Relaxed structures from a DFT study of Ti (P63/mmc); in tension along [0001]

They can include metastable forms, forms that only their symmetry keeps from distorting, and reference structures, such as a clean host or a free molecule. Many lattices were held, and may come from another functional.

The crystal (Ti), relaxed in r2SCAN with its tensile strain held at 1% and its other strains free:
{"group": "P6_3/mmc", "cell": {"a": 2.928, "c": 4.684}, "sites": [["Ti", "2c", "1/3", "2/3", 0.25]]}

The crystal (Ti), relaxed in r2SCAN with its tensile strain held at 2.5% and its other strains free:
{"group": "P6_3/mmc", "cell": {"a": 2.917, "c": 4.754}, "sites": [["Ti", "2c", "1/3", "2/3", 0.25]]}

The crystal (Ti), relaxed in r2SCAN with its tensile strain held at 5% and its other strains free:
{"group": "P6_3/mmc", "cell": {"a": 2.899, "c": 4.87}, "sites": [["Ti", "2c", "1/3", "2/3", 0.25]]}

The crystal (Ti), relaxed in r2SCAN with its tensile strain held at 7.5% and its other strains free:
{"group": "P6_3/mmc", "cell": {"a": 2.883, "c": 4.986}, "sites": [["Ti", "2c", "1/3", "2/3", 0.25]]}

The crystal (Ti), relaxed in r2SCAN with its tensile strain held at 10% and its other strains free:
{"group": "P6_3/mmc", "cell": {"a": 2.864, "c": 5.102}, "sites": [["Ti", "2c", "1/3", "2/3", 0.25]]}

The crystal (Ti), relaxed in r2SCAN with its tensile strain held at 12.5% and its other strains free:
{"group": "P6_3/mmc", "cell": {"a": 2.844, "c": 5.218}, "sites": [["Ti", "2c", "1/3", "2/3", 0.25]]}

The crystal (Ti), relaxed in r2SCAN with its tensile strain held at 15% and its other strains free:
{"group": "P6_3/mmc", "cell": {"a": 2.82, "c": 5.334}, "sites": [["Ti", "2c", "1/3", "2/3", 0.25]]}

The crystal (Ti), relaxed in r2SCAN with its tensile strain held at 17.5% and its other strains free:
{"group": "P6_3/mmc", "cell": {"a": 2.796, "c": 5.45}, "sites": [["Ti", "2c", "1/3", "2/3", 0.25]]}

The crystal (Ti), relaxed in r2SCAN with its tensile strain held at 20% and its other strains free:
{"group": "P6_3/mmc", "cell": {"a": 2.775, "c": 5.565}, "sites": [["Ti", "2c", "1/3", "2/3", 0.25]]}

The crystal (Ti), relaxed in r2SCAN with its tensile strain held at 22.5% and its other strains free:
{"group": "P6_3/mmc", "cell": {"a": 2.756, "c": 5.681}, "sites": [["Ti", "2c", "1/3", "2/3", 0.25]]}

The crystal (Ti), relaxed in r2SCAN with its tensile strain held at 25% and its other strains free:
{"group": "P6_3/mmc", "cell": {"a": 2.745, "c": 5.797}, "sites": [["Ti", "2c", "1/3", "2/3", 0.25]]}

The crystal (Ti), relaxed in r2SCAN with its tensile strain held at 27.5% and its other strains free:
{"group": "P6_3/mmc", "cell": {"a": 2.735, "c": 5.913}, "sites": [["Ti", "2c", "1/3", "2/3", 0.25]]}

The crystal (Ti), relaxed in r2SCAN with its tensile strain held at 30% and its other strains free:
{"group": "P6_3/mmc", "cell": {"a": 2.728, "c": 6.029}, "sites": [["Ti", "2c", "1/3", "2/3", 0.25]]}

The crystal (Ti), relaxed in r2SCAN with its tensile strain held at 32.5% and its other strains free:
{"group": "P6_3/mmc", "cell": {"a": 2.72, "c": 6.145}, "sites": [["Ti", "2c", "1/3", "2/3", 0.25]]}

The crystal (Ti), relaxed in r2SCAN with its tensile strain held at 35% and its other strains free:
{"group": "P6_3/mmc", "cell": {"a": 2.716, "c": 6.261}, "sites": [["Ti", "2c", "1/3", "2/3", 0.25]]}

The crystal (Ti), relaxed in r2SCAN with its tensile strain held at 37.5% and its other strains free:
{"group": "P6_3/mmc", "cell": {"a": 2.71, "c": 6.377}, "sites": [["Ti", "2c", "1/3", "2/3", 0.25]]}

The crystal (Ti), relaxed in r2SCAN with its tensile strain held at 40% and its other strains free:
{"group": "P6_3/mmc", "cell": {"a": 2.708, "c": 6.493}, "sites": [["Ti", "2c", "1/3", "2/3", 0.25]]}

The crystal (Ti), relaxed in r2SCAN with its tensile strain held at 45% and its other strains free:
{"group": "P6_3/mmc", "cell": {"a": 2.701, "c": 6.725}, "sites": [["Ti", "2c", "1/3", "2/3", 0.25]]}

The crystal (Ti), relaxed in r2SCAN with its tensile strain held at 47.5% and its other strains free:
{"group": "P6_3/mmc", "cell": {"a": 2.696, "c": 6.841}, "sites": [["Ti", "2c", "1/3", "2/3", 0.25]]}

The crystal (Ti), relaxed in r2SCAN with its tensile strain held at 50% and its other strains free:
{"group": "P6_3/mmc", "cell": {"a": 2.696, "c": 6.957}, "sites": [["Ti", "2c", "1/3", "2/3", 0.25]]}

The crystal (Ti), relaxed in r2SCAN with its tensile strain held at 42.5% and its other strains free:
{"group": "P6_3/mmc", "cell": {"a": 2.703, "c": 6.609}, "sites": [["Ti", "2c", "1/3", "2/3", 0.25]]}

The crystal (Ti), relaxed in PBEsol with its tensile strain held at 1% and its other strains free:
{"group": "P6_3/mmc", "cell": {"a": 2.893, "c": 4.636}, "sites": [["Ti", "2c", "1/3", "2/3", 0.25]]}

The crystal (Ti), relaxed in PBEsol with its tensile strain held at 2.5% and its other strains free:
{"group": "P6_3/mmc", "cell": {"a": 2.88, "c": 4.705}, "sites": [["Ti", "2c", "1/3", "2/3", 0.25]]}

The crystal (Ti), relaxed in PBEsol with its tensile strain held at 5% and its other strains free:
{"group": "P6_3/mmc", "cell": {"a": 2.859, "c": 4.819}, "sites": [["Ti", "2c", "1/3", "2/3", 0.25]]}

The crystal (Ti), relaxed in PBEsol with its tensile strain held at 7.5% and its other strains free:
{"group": "P6_3/mmc", "cell": {"a": 2.839, "c": 4.934}, "sites": [["Ti", "2c", "1/3", "2/3", 0.25]]}

The crystal (Ti), relaxed in PBEsol with its tensile strain held at 10% and its other strains free:
{"group": "P6_3/mmc", "cell": {"a": 2.817, "c": 5.049}, "sites": [["Ti", "2c", "1/3", "2/3", 0.25]]}

The crystal (Ti), relaxed in PBEsol with its tensile strain held at 12.5% and its other strains free:
{"group": "P6_3/mmc", "cell": {"a": 2.791, "c": 5.164}, "sites": [["Ti", "2c", "1/3", "2/3", 0.25]]}

The crystal (Ti), relaxed in PBEsol with its tensile strain held at 15% and its other strains free:
{"group": "P6_3/mmc", "cell": {"a": 2.762, "c": 5.278}, "sites": [["Ti", "2c", "1/3", "2/3", 0.25]]}

The crystal (Ti), relaxed in PBEsol with its tensile strain held at 17.5% and its other strains free:
{"group": "P6_3/mmc", "cell": {"a": 2.739, "c": 5.393}, "sites": [["Ti", "2c", "1/3", "2/3", 0.25]]}

The crystal (Ti), relaxed in PBEsol with its tensile strain held at 13.75% and its other strains free:
{"group": "P6_3/mmc", "cell": {"a": 2.776, "c": 5.221}, "sites": [["Ti", "2c", "1/3", "2/3", 0.25]]}

The crystal (Ti), relaxed in PBEsol with its tensile strain held at 20% and its other strains free:
{"group": "P6_3/mmc", "cell": {"a": 2.719, "c": 5.508}, "sites": [["Ti", "2c", "1/3", "2/3", 0.25]]}

The crystal (Ti), relaxed in PBEsol with its tensile strain held at 22.5% and its other strains free:
{"group": "P6_3/mmc", "cell": {"a": 2.706, "c": 5.623}, "sites": [["Ti", "2c", "1/3", "2/3", 0.25]]}

The crystal (Ti), relaxed in PBEsol with its tensile strain held at 25% and its other strains free:
{"group": "P6_3/mmc", "cell": {"a": 2.695, "c": 5.737}, "sites": [["Ti", "2c", "1/3", "2/3", 0.25]]}

The crystal (Ti), relaxed in PBEsol with its tensile strain held at 27.5% and its other strains free:
{"group": "P6_3/mmc", "cell": {"a": 2.688, "c": 5.852}, "sites": [["Ti", "2c", "1/3", "2/3", 0.25]]}

The crystal (Ti), relaxed in PBEsol with its tensile strain held at 30% and its other strains free:
{"group": "P6_3/mmc", "cell": {"a": 2.68, "c": 5.967}, "sites": [["Ti", "2c", "1/3", "2/3", 0.25]]}

The crystal (Ti), relaxed in PBEsol with its tensile strain held at 32.5% and its other strains free:
{"group": "P6_3/mmc", "cell": {"a": 2.676, "c": 6.082}, "sites": [["Ti", "2c", "1/3", "2/3", 0.25]]}

The crystal (Ti), relaxed in PBEsol with its tensile strain held at 35% and its other strains free:
{"group": "P6_3/mmc", "cell": {"a": 2.669, "c": 6.196}, "sites": [["Ti", "2c", "1/3", "2/3", 0.25]]}

The crystal (Ti), relaxed in PBEsol with its tensile strain held at 37.5% and its other strains free:
{"group": "P6_3/mmc", "cell": {"a": 2.666, "c": 6.311}, "sites": [["Ti", "2c", "1/3", "2/3", 0.25]]}

The crystal (Ti), relaxed in PBEsol with its tensile strain held at 40% and its other strains free:
{"group": "P6_3/mmc", "cell": {"a": 2.662, "c": 6.426}, "sites": [["Ti", "2c", "1/3", "2/3", 0.25]]}

The crystal (Ti), relaxed in PBEsol with its tensile strain held at 42.5% and its other strains free:
{"group": "P6_3/mmc", "cell": {"a": 2.661, "c": 6.541}, "sites": [["Ti", "2c", "1/3", "2/3", 0.25]]}

The crystal (Ti), relaxed in PBEsol with its tensile strain held at 47.5% and its other strains free:
{"group": "P6_3/mmc", "cell": {"a": 2.656, "c": 6.77}, "sites": [["Ti", "2c", "1/3", "2/3", 0.25]]}

The crystal (Ti), relaxed in PBEsol with its tensile strain held at 50% and its other strains free:
{"group": "P6_3/mmc", "cell": {"a": 2.654, "c": 6.885}, "sites": [["Ti", "2c", "1/3", "2/3", 0.25]]}

The crystal (Ti), relaxed in PBEsol with its tensile strain held at 52.5% and its other strains free:
{"group": "P6_3/mmc", "cell": {"a": 2.652, "c": 7.0}, "sites": [["Ti", "2c", "1/3", "2/3", 0.25]]}

The crystal (Ti), relaxed in PBEsol with its tensile strain held at 45% and its other strains free:
{"group": "P6_3/mmc", "cell": {"a": 2.658, "c": 6.655}, "sites": [["Ti", "2c", "1/3", "2/3", 0.25]]}

The crystal (Ti), relaxed in RPBE with its tensile strain held at 1% and its other strains free:
{"group": "P6_3/mmc", "cell": {"a": 2.957, "c": 4.741}, "sites": [["Ti", "2c", "1/3", "2/3", 0.25]]}

The crystal (Ti), relaxed in RPBE with its tensile strain held at 2.5% and its other strains free:
{"group": "P6_3/mmc", "cell": {"a": 2.946, "c": 4.812}, "sites": [["Ti", "2c", "1/3", "2/3", 0.25]]}

The crystal (Ti), relaxed in RPBE with its tensile strain held at 5% and its other strains free:
{"group": "P6_3/mmc", "cell": {"a": 2.927, "c": 4.929}, "sites": [["Ti", "2c", "1/3", "2/3", 0.25]]}

The crystal (Ti), relaxed in RPBE with its tensile strain held at 7.5% and its other strains free:
{"group": "P6_3/mmc", "cell": {"a": 2.909, "c": 5.046}, "sites": [["Ti", "2c", "1/3", "2/3", 0.25]]}

The crystal (Ti), relaxed in RPBE with its tensile strain held at 10% and its other strains free:
{"group": "P6_3/mmc", "cell": {"a": 2.89, "c": 5.164}, "sites": [["Ti", "2c", "1/3", "2/3", 0.25]]}

The crystal (Ti), relaxed in RPBE with its tensile strain held at 12.5% and its other strains free:
{"group": "P6_3/mmc", "cell": {"a": 2.868, "c": 5.281}, "sites": [["Ti", "2c", "1/3", "2/3", 0.25]]}

The crystal (Ti), relaxed in RPBE with its tensile strain held at 15% and its other strains free:
{"group": "P6_3/mmc", "cell": {"a": 2.844, "c": 5.399}, "sites": [["Ti", "2c", "1/3", "2/3", 0.25]]}

The crystal (Ti), relaxed in RPBE with its tensile strain held at 17.5% and its other strains free:
{"group": "P6_3/mmc", "cell": {"a": 2.822, "c": 5.516}, "sites": [["Ti", "2c", "1/3", "2/3", 0.25]]}

The crystal (Ti), relaxed in RPBE with its tensile strain held at 20% and its other strains free:
{"group": "P6_3/mmc", "cell": {"a": 2.804, "c": 5.633}, "sites": [["Ti", "2c", "1/3", "2/3", 0.25]]}

The crystal (Ti), relaxed in RPBE with its tensile strain held at 22.5% and its other strains free:
{"group": "P6_3/mmc", "cell": {"a": 2.789, "c": 5.751}, "sites": [["Ti", "2c", "1/3", "2/3", 0.25]]}

The crystal (Ti), relaxed in RPBE with its tensile strain held at 25% and its other strains free:
{"group": "P6_3/mmc", "cell": {"a": 2.778, "c": 5.868}, "sites": [["Ti", "2c", "1/3", "2/3", 0.25]]}

The crystal (Ti), relaxed in RPBE with its tensile strain held at 27.5% and its other strains free:
{"group": "P6_3/mmc", "cell": {"a": 2.77, "c": 5.985}, "sites": [["Ti", "2c", "1/3", "2/3", 0.25]]}

The crystal (Ti), relaxed in RPBE with its tensile strain held at 30% and its other strains free:
{"group": "P6_3/mmc", "cell": {"a": 2.763, "c": 6.103}, "sites": [["Ti", "2c", "1/3", "2/3", 0.25]]}

The crystal (Ti), relaxed in RPBE with its tensile strain held at 32.5% and its other strains free:
{"group": "P6_3/mmc", "cell": {"a": 2.757, "c": 6.22}, "sites": [["Ti", "2c", "1/3", "2/3", 0.25]]}

The crystal (Ti), relaxed in RPBE with its tensile strain held at 35% and its other strains free:
{"group": "P6_3/mmc", "cell": {"a": 2.753, "c": 6.337}, "sites": [["Ti", "2c", "1/3", "2/3", 0.25]]}

The crystal (Ti), relaxed in RPBE with its tensile strain held at 37.5% and its other strains free:
{"group": "P6_3/mmc", "cell": {"a": 2.749, "c": 6.455}, "sites": [["Ti", "2c", "1/3", "2/3", 0.25]]}

The crystal (Ti), relaxed in RPBE with its tensile strain held at 40% and its other strains free:
{"group": "P6_3/mmc", "cell": {"a": 2.746, "c": 6.572}, "sites": [["Ti", "2c", "1/3", "2/3", 0.25]]}

The crystal (Ti), relaxed in RPBE with its tensile strain held at 45% and its other strains free:
{"group": "P6_3/mmc", "cell": {"a": 2.741, "c": 6.807}, "sites": [["Ti", "2c", "1/3", "2/3", 0.25]]}

The crystal (Ti), relaxed in RPBE with its tensile strain held at 47.5% and its other strains free:
{"group": "P6_3/mmc", "cell": {"a": 2.74, "c": 6.924}, "sites": [["Ti", "2c", "1/3", "2/3", 0.25]]}

The crystal (Ti), relaxed in RPBE with its tensile strain held at 50% and its other strains free:
{"group": "P6_3/mmc", "cell": {"a": 2.737, "c": 7.042}, "sites": [["Ti", "2c", "1/3", "2/3", 0.25]]}

The crystal (Ti), relaxed in RPBE with its tensile strain held at 42.5% and its other strains free:
{"group": "P6_3/mmc", "cell": {"a": 2.743, "c": 6.689}, "sites": [["Ti", "2c", "1/3", "2/3", 0.25]]}
